Relaxed surfaces of GaGe4SiNi3 (Imm2)

Miller indices refer to the conventional cell with roughly a = 4.0 Å, b = 11.9 Å, c = 5.6 Å. A slab's termination, or an adsorbate's site, needn't be the most stable one. Unless it was free, the lattice is the bulk crystal's, which may come from another functional.

A (101) slab (3 Ga, 12 Ge, 9 Ni and 3 Si atoms), relaxed in RPBE with the first 15 atoms held:
27
Lattice="7.0238 0 0 -3.5084 6.0848 0 0 0 22.2721" pbc="T T F"
Ge 3.513 2.035 5.77
Ge 0.008 4.06 5.77
Ga 3.5 6.059 5.826
Ni 1.208 2.092 6.591
Ni 4.651 4.019 6.639
Ni 1.159 6.037 6.639
Ge 2.319 0.009 7.379
Ge -1.15 2.013 7.379
Si 2.333 4.038 7.375
Ga 1.176 2.036 9.049
Ge 4.673 4.039 9.069
Ge 1.165 6.066 9.069
Ni 2.379 4.118 9.83
Ni 5.843 1.966 9.922
Ni -1.216 6.043 9.922
Ge 3.45 2.037 10.736
Ge 0.041 4.006 10.736
Si 3.512 6.079 10.702
Ge 5.794 2.001 12.408
Ga 2.364 4.093 12.39
Ge -1.161 6.019 12.408
Ni 0.032 0.055 13.097
Ni 3.453 1.983 13.219
Ni -0.007 3.982 13.219
Si 1.174 2.031 13.749
Ge 4.646 4.035 14.023
Ge 1.175 6.041 14.023

A (101) slab with H added as an adsorbate (3 Ga, 12 Ge, 1 H, 9 Ni and 3 Si atoms), relaxed in RPBE with the first 15 atoms held:
28
Lattice="7.0238 0 0 -3.5084 6.0848 0 0 0 22.2721" pbc="T T F"
Ge 3.513 2.035 5.77
Ge 0.008 4.06 5.77
Ga 3.5 6.059 5.826
Ni 1.208 2.092 6.591
Ni 4.651 4.019 6.639
Ni 1.159 6.037 6.639
Ge 2.319 0.009 7.379
Ge -1.15 2.013 7.379
Si 2.333 4.038 7.375
Ga 1.176 2.036 9.049
Ge 4.673 4.039 9.069
Ge 1.165 6.066 9.069
Ni 2.379 4.118 9.83
Ni 5.843 1.966 9.922
Ni -1.216 6.043 9.922
Si 0 0.001 10.666
Ge 3.453 2.033 10.71
Ge 0.036 4.007 10.71
Ge 5.817 1.986 12.434
Ga 2.34 4.05 12.431
Ge -1.185 6.031 12.434
Ni 0.006 0.01 13.033
Ni 3.479 1.965 13.164
Ni -0.036 3.996 13.164
Si 1.159 2.006 13.799
Ge 4.638 4.025 14.021
Ge 1.171 6.028 14.021
H 1.113 1.927 15.311

A (101) slab with H added as an adsorbate (3 Ga, 12 Ge, 1 H, 9 Ni and 3 Si atoms), relaxed in RPBE with the first 15 atoms held:
28
Lattice="7.0238 0 0 -3.5084 6.0848 0 0 0 22.2721" pbc="T T F"
Ge 3.513 2.035 5.77
Ge 0.008 4.06 5.77
Ga 3.5 6.059 5.826
Ni 1.208 2.092 6.591
Ni 4.651 4.019 6.639
Ni 1.159 6.037 6.639
Ge 2.319 0.009 7.379
Ge -1.15 2.013 7.379
Si 2.333 4.038 7.375
Ga 1.176 2.036 9.049
Ge 4.673 4.039 9.069
Ge 1.165 6.066 9.069
Ni 2.379 4.118 9.83
Ni 5.843 1.966 9.922
Ni -1.216 6.043 9.922
Si 0.002 0.003 10.735
Ge 3.447 2.032 10.723
Ge 0.038 4.001 10.723
Ge 5.777 1.954 12.395
Ga 2.383 4.125 12.38
Ge -1.193 5.981 12.395
Ni 0.019 0.033 13.21
Ni 3.418 1.947 13.187
Ni -0.02 3.934 13.187
Si 1.172 2.028 13.746
Ge 4.632 3.933 14.034
Ge 1.094 5.978 14.034
H 0.481 0.833 14.646

A (101) slab with CO added as an adsorbate (1 C, 3 Ga, 12 Ge, 9 Ni, 1 O and 3 Si atoms), relaxed in RPBE with the first 15 atoms held:
29
Lattice="7.0238 0 0 -3.5084 6.0848 0 0 0 22.2721" pbc="T T F"
Ge 3.513 2.035 5.77
Ge 0.008 4.06 5.77
Ga 3.5 6.059 5.826
Ni 1.208 2.092 6.591
Ni 4.651 4.019 6.639
Ni 1.159 6.037 6.639
Ge 2.319 0.009 7.379
Ge -1.15 2.013 7.379
Si 2.333 4.038 7.375
Ga 1.176 2.036 9.049
Ge 4.673 4.039 9.069
Ge 1.165 6.066 9.069
Ni 2.379 4.118 9.83
Ni 5.843 1.966 9.922
Ni -1.216 6.043 9.922
Si 0.001 0.004 10.663
Ge 0.047 3.998 10.708
Ge 3.448 2.038 10.801
Ge 2.37 0.008 12.404
Ge 5.673 2.024 12.439
Ga 2.398 4.05 12.38
Ni 0.007 0.081 13.01
Ni -0.026 4.004 13.131
Ni 3.407 2.003 13.554
Si 1.029 2.048 13.706
Ge -2.307 4.213 14.073
Ge 1.272 5.909 14.062
C 3.299 1.998 15.346
O 3.214 1.996 16.504

A (101) slab with CO added as an adsorbate (1 C, 3 Ga, 12 Ge, 9 Ni, 1 O and 3 Si atoms), relaxed in RPBE with the first 15 atoms held:
29
Lattice="7.0238 0 0 -3.5084 6.0848 0 0 0 22.2721" pbc="T T F"
Ge 4.646 4.034 5.753
Ge 1.174 6.04 5.753
Si 1.174 2.031 6.03
Ni 3.453 1.982 6.562
Ni -0.007 3.982 6.562
Ni 0.031 0.054 6.676
Ge 5.794 2 7.367
Ga 2.364 4.091 7.387
Ge -1.161 6.018 7.367
Ge 3.454 2.032 9.049
Ge 0.035 4.007 9.049
Si 0 0 9.067
Ni 5.843 1.966 9.85
Ni 2.379 4.118 9.942
Ni -1.216 6.043 9.85
Ge 4.675 4.044 10.693
Ge 1.168 6.07 10.693
Ga 1.172 2.029 10.814
Ge 2.313 0.053 12.377
Ge -1.109 2.03 12.378
Si 2.282 3.949 12.415
Ni 4.644 4.019 13.081
Ni 1.162 6.03 13.081
Ni 1.194 2.066 13.499
Ga 3.429 5.935 13.868
Ge 3.696 2.029 14.056
Ge -0.088 4.216 14.056
C 1.094 1.893 15.286
O 1.061 1.835 16.449

A (101) slab with CO added as an adsorbate (1 C, 3 Ga, 12 Ge, 9 Ni, 1 O and 3 Si atoms), relaxed in RPBE with the first 15 atoms held:
29
Lattice="7.0238 0 0 -3.5084 6.0848 0 0 0 22.2721" pbc="T T F"
Ge 3.513 2.035 5.77
Ge 0.008 4.06 5.77
Ga 3.5 6.059 5.826
Ni 1.208 2.092 6.591
Ni 4.651 4.019 6.639
Ni 1.159 6.037 6.639
Ge 2.319 0.009 7.379
Ge -1.15 2.013 7.379
Si 2.333 4.038 7.375
Ga 1.176 2.036 9.049
Ge 4.673 4.039 9.069
Ge 1.165 6.066 9.069
Ni 2.379 4.118 9.83
Ni 5.843 1.966 9.922
Ni -1.216 6.043 9.922
Ge 3.446 2.032 10.705
Ge 0.039 4 10.706
Si 3.515 6.082 10.737
Ge 5.813 1.923 12.402
Ga 2.401 4.154 12.377
Ge -1.233 5.997 12.402
Ni 3.436 1.951 13.135
Ni -0.025 3.949 13.137
Ni 0.014 0.019 13.356
Si 1.222 2.112 13.792
Ge 4.654 3.892 14.064
Ge 1.051 5.974 14.062
C 0.442 0.743 15.073
O 0.364 0.585 16.243
